Relaxed crystal structures

InPS4 (I-4), relaxed in optB86b-vdW:
{"group": "I-4", "cell": {"a": 5.643, "c": 9.088}, "sites": [["In", "2a", 0, 0, 0], ["P", "2d", 0, 0.5, 0.75], ["S", "8g", 0.3067, 0.244, 0.1305]]}

Al3PS3 (Pm), relaxed in optB86b-vdW:
{"group": "Pm", "cell": {"a": 6.51, "b": 3.717, "c": 6.149, "beta": 89.47}, "sites": [["Al", "1a", 0.015, 0, 0], ["Al", "1a", 0.3308, 0, 0.5493], ["Al", "1b", 0.8235, 0.5, 0.5273], ["P", "1a", -0.0006, 0, 0.3898], ["S", "1a", 0.3401, 0, 0.906], ["S", "1b", 0.4954, 0.5, 0.3958], ["S", "1b", 0.8189, 0.5, 0.9011]]}

Al3PS3 (Cm), relaxed in optB86b-vdW:
{"group": "Cm", "cell": {"a": 7.417, "b": 7.452, "c": 6.477, "beta": 125.57}, "sites": [["Al", "2a", 0.5, 0, 0], ["Al", "4b", 0.5011, 0.2408, 0.4823], ["P", "2a", 0.3361, 0, 0.2108], ["S", "2a", 0.8818, 0, 0.2388], ["S", "4b", 0.8852, 0.2463, 0.7472]]}

Al3PS3 (Cm), relaxed in optB86b-vdW:
{"group": "Cm", "cell": {"a": 13.961, "b": 3.724, "c": 6.519, "beta": 118.4}, "sites": [["Al", "2a", 0, 0, 0.985], ["Al", "2a", 0.263, 0, 0.9341], ["Al", "2a", 0.7731, 0, 0.4457], ["P", "2a", 0.1939, 0, 0.1999], ["S", "2a", 0.6977, 0, 0.6977], ["S", "2a", 0.9521, 0, 0.6128], ["S", "2a", 0.4491, 0, 0.1286]]}

Al3PS3 (Pm), relaxed in r2SCAN:
{"group": "Pm", "cell": {"a": 6.529, "b": 3.718, "c": 6.166, "beta": 89.53}, "sites": [["Al", "1a", 0.015, 0, 0], ["Al", "1a", 0.3303, 0, 0.5485], ["Al", "1b", 0.8261, 0.5, 0.5259], ["P", "1a", 0.0001, 0, 0.3879], ["S", "1a", 0.3351, 0, 0.9019], ["S", "1b", 0.4972, 0.5, 0.4043], ["S", "1b", 0.826, 0.5, 0.8968]]}

Na3PS4 (I-43m), relaxed in optB86b-vdW:
{"group": "I-43m", "cell": {"a": 6.939}, "sites": [["Na", "6b", 0, 0.5, 0.5], ["P", "2a", 0, 0, 0], ["S", "8c", 0.1729, 0.1729, 0.1729]]}

Li3PS4 (I-43m), relaxed in r2SCAN:
{"group": "I-43m", "cell": {"a": 6.586}, "sites": [["Li", "6b", 0, 0.5, 0.5], ["P", "2a", 0, 0, 0], ["S", "8c", 0.1793, 0.1793, 0.1793]]}

Al3PS3 (Pmm2), relaxed in optB86b-vdW:
{"group": "Pmm2", "cell": {"a": 7.471, "b": 3.737, "c": 5.356}, "sites": [["Al", "2e", 0.2643, 0, 0], ["Al", "1b", 0, 0.5, 0.5092], ["P", "1a", 0, 0, 0.2472], ["S", "1c", 0.5, 0, 0.2447], ["S", "2f", 0.2584, 0.5, 0.7393]]}
